Relaxed crystal structures

Cs2AgCeI6 (Fm-3m), relaxed in r2SCAN+U:
{"group": "Fm-3m", "cell": {"a": 12.291}, "sites": [["Cs", "8c", 0.25, 0.25, 0.25], ["Ag", "4a", 0, 0, 0], ["Ce", "4b", 0.5, 0.5, 0.5], ["I", "24e", 0.2459, 0, 0]]}

Cs2NaCeI6 (Fm-3m), relaxed in r2SCAN+U:
{"group": "Fm-3m", "cell": {"a": 12.468}, "sites": [["Cs", "8c", 0.25, 0.25, 0.25], ["Na", "4a", 0, 0, 0], ["Ce", "4b", 0.5, 0.5, 0.5], ["I", "24e", 0.2499, 0, 0]]}

Cs2KCeI6 (Fm-3m), relaxed in r2SCAN+U:
{"group": "Fm-3m", "cell": {"a": 12.907}, "sites": [["Cs", "8c", 0.25, 0.25, 0.25], ["K", "4a", 0, 0, 0], ["Ce", "4b", 0.5, 0.5, 0.5], ["I", "24e", 0.2583, 0, 0]]}

Cs2TlCeI6 (Fm-3m), relaxed in r2SCAN+U:
{"group": "Fm-3m", "cell": {"a": 12.946}, "sites": [["Cs", "8c", 0.25, 0.25, 0.25], ["Tl", "4a", 0, 0, 0], ["Ce", "4b", 0.5, 0.5, 0.5], ["I", "24e", 0.2587, 0, 0]]}

Cs2CeInI6 (Fm-3m), relaxed in r2SCAN+U:
{"group": "Fm-3m", "cell": {"a": 12.882}, "sites": [["Cs", "8c", 0.25, 0.25, 0.25], ["In", "4a", 0, 0, 0], ["Ce", "4b", 0.5, 0.5, 0.5], ["I", "24e", 0.2573, 0, 0]]}

Cs2KCeI6 (I4/m), relaxed in r2SCAN+U:
{"group": "I4/m", "cell": {"a": 8.876, "c": 13.188}, "sites": [["Cs", "4d", 0, 0.5, 0.25], ["Ce", "2a", 0, 0, 0], ["K", "2b", 0, 0, 0.5], ["I", "4e", 0, 0, 0.2391], ["I", "8h", 0.3125, 0.1649, 0]]}

Cs2SrCeI6 (C2/m), relaxed in r2SCAN+U:
{"group": "C2/m", "cell": {"a": 15.574, "b": 8.889, "c": 9.195, "beta": 126.18}, "sites": [["Cs", "4i", 0.2488, 0, 0.7336], ["Sr", "2a", 0, 0, 0], ["Ce", "2d", 0, 0.5, 0.5], ["I", "4i", 0.2502, 0, 0.1562], ["I", "8j", 0.0515, 0.2506, 0.2997]]}

CsSrI3 (Imma), no spin, relaxed in r2SCAN+U:
{"group": "Imma", "cell": {"a": 8.937, "b": 12.581, "c": 9.138}, "sites": [["Cs", "4e", 0, 0.25, 0.4856], ["Sr", "4a", 0, 0, 0], ["I", "4e", 0, 0.25, 0.9076], ["I", "8g", 0.25, 0.0515, 0.25]]}

Cs2RbCeI6 (I4/m), relaxed in r2SCAN+U:
{"group": "I4/m", "cell": {"a": 9.002, "c": 13.395}, "sites": [["Cs", "4d", 0, 0.5, 0.25], ["Ce", "2a", 0, 0, 0], ["Rb", "2b", 0, 0, 0.5], ["I", "4e", 0, 0, 0.2353], ["I", "8h", 0.3132, 0.1533, 0]]}
